Relaxed surfaces of TcLiNi4Mg14O20 (P21/m)

Miller indices refer to the conventional cell with roughly a = 8.4 Å, b = 8.4 Å, c = 10.7 Å, beta = 101.3°. A slab's termination, or an adsorbate's site, needn't be the most stable one. Unless it was free, the lattice is the bulk crystal's, which may come from another functional.

A (001) slab with CO added as an adsorbate (1 C, 2 Li, 28 Mg, 8 Ni, 41 O and 2 Tc atoms, net moment 6 μB), relaxed in r2SCAN+U with the first 32 atoms held:
82
Lattice="0 8.4025 0 -8.4106 0 0 0 0 22.8849" pbc="T T F"
Tc -2.107 4.212 5.804
O -8.342 0.008 5.999
Mg -6.312 0.01 6.044
O -4.281 0.008 5.999
Mg -4.211 2.027 6.031
Mg -0.001 2.028 6.031
O -6.311 2.15 5.956
O -2.106 2.184 5.952
Mg -6.312 4.21 6.032
O -4.17 4.213 5.96
O -0.043 4.209 5.959
O -2.107 6.231 5.965
O -6.312 6.27 5.957
Mg -8.408 6.392 6.032
Mg -4.214 6.392 6.031
Li -2.105 0.016 6.071
O -6.312 0.009 8.108
Mg -4.179 0.009 8.08
O -2.106 0.009 8.125
Mg -0.034 0.009 8.08
Ni -6.312 2.109 8.076
O -4.205 2.119 8.09
Ni -2.106 2.096 8.092
O -0.008 2.119 8.091
O -6.311 4.21 8.08
Mg -4.194 4.21 8.115
O -2.107 4.205 8.148
Mg -0.019 4.209 8.115
Ni -6.312 6.311 8.077
O -4.203 6.301 8.091
Ni -2.106 6.328 8.082
O -0.01 6.301 8.09
O -8.404 0.009 10.196
Mg -6.312 0.008 10.174
O -4.219 0.009 10.196
Mg -2.106 0.008 10.192
O -6.312 2.104 10.185
Mg -4.208 2.11 10.191
O -2.106 2.106 10.196
Mg -0.005 2.11 10.191
Mg -6.312 4.211 10.19
O -4.213 4.21 10.188
Mg -2.106 4.211 10.219
O 0 4.21 10.188
O -6.312 6.316 10.185
Mg -4.208 6.31 10.191
O -2.106 6.314 10.198
Mg -0.004 6.31 10.191
Mg -4.213 0.009 12.279
O -2.106 0.008 12.281
Mg 0 0.01 12.279
O -8.408 2.107 12.28
Ni -6.312 2.127 12.283
O -4.216 2.106 12.281
Ni -2.107 2.111 12.297
Mg -8.385 4.209 12.302
O -6.312 4.21 12.253
Mg -4.238 4.209 12.302
O -2.106 4.21 12.269
O -8.403 6.313 12.281
Ni -6.312 6.288 12.291
O -4.22 6.313 12.281
Ni -2.106 6.308 12.296
O -6.312 0.013 12.354
Mg -2.106 0.009 14.341
Mg -4.191 2.174 14.342
Mg -0.022 2.174 14.341
Li -6.312 4.195 14.309
Mg -2.106 4.207 14.338
Mg -4.184 6.244 14.34
Mg -0.028 6.244 14.34
O -4.198 0.005 14.361
O -0.015 0.008 14.362
O -6.314 2.001 14.403
O -2.107 2.082 14.409
O -4.149 4.21 14.378
O -0.063 4.211 14.378
O -2.106 6.337 14.408
O -6.31 6.422 14.383
Tc -6.312 0.003 14.597
C -6.315 8.389 16.489
O -6.322 8.383 17.647

A (001) slab with H2O added as an adsorbate (2 H, 2 Li, 28 Mg, 8 Ni, 41 O and 2 Tc atoms, net moment 8 μB), relaxed in r2SCAN+U with the first 32 atoms held:
83
Lattice="0 8.4025 0 -8.4106 0 0 0 0 22.8849" pbc="T T F"
Tc -2.107 4.212 5.804
O -8.342 0.008 5.999
Mg -6.312 0.01 6.044
O -4.281 0.008 5.999
Mg -4.211 2.027 6.031
Mg -0.001 2.028 6.031
O -6.311 2.15 5.956
O -2.106 2.184 5.952
Mg -6.312 4.21 6.032
O -4.17 4.213 5.96
O -0.043 4.209 5.959
O -2.107 6.231 5.965
O -6.312 6.27 5.957
Mg -8.408 6.392 6.032
Mg -4.214 6.392 6.031
Li -2.105 0.016 6.071
O -6.312 0.009 8.108
Mg -4.179 0.009 8.08
O -2.106 0.009 8.125
Mg -0.034 0.009 8.08
Ni -6.312 2.109 8.076
O -4.205 2.119 8.09
Ni -2.106 2.096 8.092
O -0.008 2.119 8.091
O -6.311 4.21 8.08
Mg -4.194 4.21 8.115
O -2.107 4.205 8.148
Mg -0.019 4.209 8.115
Ni -6.312 6.311 8.077
O -4.203 6.301 8.091
Ni -2.106 6.328 8.082
O -0.01 6.301 8.09
Mg -6.313 0.006 10.161
O -4.208 0.009 10.186
Mg -2.105 0.007 10.19
O -0.005 0.007 10.193
O -6.313 2.112 10.179
Mg -4.209 2.109 10.189
O -2.106 2.107 10.2
Mg -0.004 2.111 10.195
Mg -6.315 4.212 10.193
O -4.211 4.209 10.193
Mg -2.103 4.211 10.223
O -0.002 4.212 10.197
O -6.314 6.308 10.18
Mg -4.21 6.31 10.19
O -2.104 6.312 10.204
Mg -0.003 6.309 10.198
O -6.311 0.016 12.236
Mg -8.401 0.004 12.272
Mg -4.224 0.008 12.262
O -2.108 0.011 12.3
Ni -6.314 2.121 12.287
O -4.215 2.099 12.285
Ni -2.107 2.108 12.303
O 0 2.104 12.293
Mg -8.383 4.218 12.322
O -6.314 4.208 12.262
Mg -4.237 4.209 12.294
O -2.101 4.207 12.28
O -8.406 6.317 12.322
Ni -6.315 6.293 12.307
O -4.217 6.319 12.282
Ni -2.104 6.311 12.307
Mg -2.117 0.007 14.35
Mg -4.206 2.182 14.345
Li -6.255 4.18 14.274
Mg -2.124 4.204 14.335
Mg -4.199 6.233 14.337
O -8.376 0.029 14.414
O -4.247 0.011 14.414
O -6.309 2.036 14.426
O -2.117 2.066 14.421
Mg -0.013 2.164 14.35
O -4.151 4.205 14.375
O -0.083 4.178 14.428
O -2.128 6.349 14.401
Mg -0.033 6.279 14.441
O -6.286 6.397 14.41
Tc -6.307 0.009 14.571
H -8.208 4.878 16.064
O -8.232 5.751 16.537
H -7.317 5.946 16.763

A (001) slab with H2O added as an adsorbate (2 H, 2 Li, 28 Mg, 8 Ni, 41 O and 2 Tc atoms, net moment 8 μB), relaxed in r2SCAN+U with the first 32 atoms held:
83
Lattice="0 8.4025 0 -8.4106 0 0 0 0 22.8849" pbc="T T F"
Tc -2.107 4.212 5.804
O -8.342 0.008 5.999
Mg -6.312 0.01 6.044
O -4.281 0.008 5.999
Mg -4.211 2.027 6.031
Mg -0.001 2.028 6.031
O -6.311 2.15 5.956
O -2.106 2.184 5.952
Mg -6.312 4.21 6.032
O -4.17 4.213 5.96
O -0.043 4.209 5.959
O -2.107 6.231 5.965
O -6.312 6.27 5.957
Mg -8.408 6.392 6.032
Mg -4.214 6.392 6.031
Li -2.105 0.016 6.071
O -6.312 0.009 8.108
Mg -4.179 0.009 8.08
O -2.106 0.009 8.125
Mg -0.034 0.009 8.08
Ni -6.312 2.109 8.076
O -4.205 2.119 8.09
Ni -2.106 2.096 8.092
O -0.008 2.119 8.091
O -6.311 4.21 8.08
Mg -4.194 4.21 8.115
O -2.107 4.205 8.148
Mg -0.019 4.209 8.115
Ni -6.312 6.311 8.077
O -4.203 6.301 8.091
Ni -2.106 6.328 8.082
O -0.01 6.301 8.09
Mg -6.313 0.007 10.161
O -4.208 0.009 10.187
Mg -2.105 0.007 10.19
O -0.005 0.007 10.193
O -6.312 2.112 10.18
Mg -4.209 2.109 10.189
O -2.106 2.107 10.201
Mg -0.004 2.111 10.195
Mg -6.314 4.212 10.193
O -4.211 4.209 10.193
Mg -2.103 4.211 10.223
O -0.001 4.212 10.198
O -6.314 6.308 10.18
Mg -4.209 6.311 10.19
O -2.104 6.312 10.204
Mg -0.003 6.309 10.198
O -6.311 0.016 12.236
Mg -8.401 0.003 12.272
Mg -4.223 0.008 12.262
O -2.108 0.011 12.3
Ni -6.313 2.121 12.287
O -4.215 2.1 12.287
Ni -2.107 2.108 12.303
O 0 2.103 12.292
Mg -8.383 4.219 12.321
O -6.314 4.207 12.261
Mg -4.237 4.209 12.294
O -2.101 4.207 12.28
O -8.406 6.317 12.322
Ni -6.315 6.294 12.306
O -4.217 6.319 12.283
Ni -2.103 6.311 12.307
Mg -2.116 0.008 14.35
Mg -4.206 2.184 14.346
Mg -0.013 2.162 14.347
Li -6.261 4.184 14.272
Mg -2.123 4.206 14.335
Mg -4.199 6.232 14.338
O -8.376 0.028 14.415
O -4.247 0.012 14.415
O -6.31 2.036 14.428
O -2.116 2.067 14.423
O -4.15 4.206 14.376
O -0.082 4.177 14.427
O -2.127 6.349 14.4
Mg -0.029 6.28 14.445
O -6.286 6.396 14.411
Tc -6.306 0.008 14.57
H -8.258 4.846 16.039
O -8.289 5.709 16.534
H -7.389 5.876 16.832

A (001) slab (2 Li, 28 Mg, 8 Ni, 40 O and 2 Tc atoms, net moment 8 μB), relaxed in r2SCAN+U with the first 32 atoms held:
80
Lattice="0 8.4025 0 -8.4106 0 0 0 0 22.8849" pbc="T T F"
Tc -2.107 4.212 5.804
O -8.342 0.008 5.999
Mg -6.312 0.01 6.044
O -4.281 0.008 5.999
Mg -4.211 2.027 6.031
Mg -0.001 2.028 6.031
O -6.311 2.15 5.956
O -2.106 2.184 5.952
Mg -6.312 4.21 6.032
O -4.17 4.213 5.96
O -0.043 4.209 5.959
O -2.107 6.231 5.965
O -6.312 6.27 5.957
Mg -8.408 6.392 6.032
Mg -4.214 6.392 6.031
Li -2.105 0.016 6.071
O -6.312 0.009 8.108
Mg -4.179 0.009 8.08
O -2.106 0.009 8.125
Mg -0.034 0.009 8.08
Ni -6.312 2.109 8.076
O -4.205 2.119 8.09
Ni -2.106 2.096 8.092
O -0.008 2.119 8.091
O -6.311 4.21 8.08
Mg -4.194 4.21 8.115
O -2.107 4.205 8.148
Mg -0.019 4.209 8.115
Ni -6.312 6.311 8.077
O -4.203 6.301 8.091
Ni -2.106 6.328 8.082
O -0.01 6.301 8.09
Mg -6.312 0.007 10.161
O -4.207 0.009 10.19
Mg -2.106 0.007 10.191
O -0.006 0.009 10.19
O -6.312 2.112 10.181
Mg -4.209 2.109 10.192
O -2.106 2.106 10.203
Mg -0.004 2.109 10.192
Mg -6.312 4.211 10.193
O -4.211 4.21 10.194
Mg -2.106 4.211 10.223
O -0.002 4.21 10.194
O -6.312 6.308 10.179
Mg -4.209 6.31 10.192
O -2.106 6.313 10.205
Mg -0.004 6.31 10.192
O -6.312 0.013 12.235
Mg -8.399 0.009 12.27
Mg -4.225 0.009 12.269
O -2.106 0.009 12.304
O -8.41 2.1 12.293
Ni -6.312 2.122 12.292
O -4.214 2.099 12.294
Ni -2.106 2.109 12.307
Mg -8.384 4.209 12.305
O -6.312 4.209 12.259
Mg -4.239 4.209 12.305
O -2.106 4.21 12.276
O -8.408 6.32 12.294
Ni -6.312 6.293 12.302
O -4.215 6.32 12.294
Ni -2.106 6.31 12.307
Li -6.312 4.202 14.316
Mg -2.106 4.209 14.341
O -8.376 0.009 14.424
O -4.248 0.006 14.424
Mg -2.106 0.009 14.352
O -6.313 2.034 14.432
O -2.107 2.069 14.427
Mg -4.207 2.191 14.354
Mg -0.006 2.19 14.354
O -4.137 4.21 14.385
O -0.075 4.21 14.385
Mg -4.203 6.229 14.353
Mg -0.009 6.229 14.353
O -6.31 6.392 14.419
O -2.106 6.351 14.427
Tc -6.312 0.007 14.581
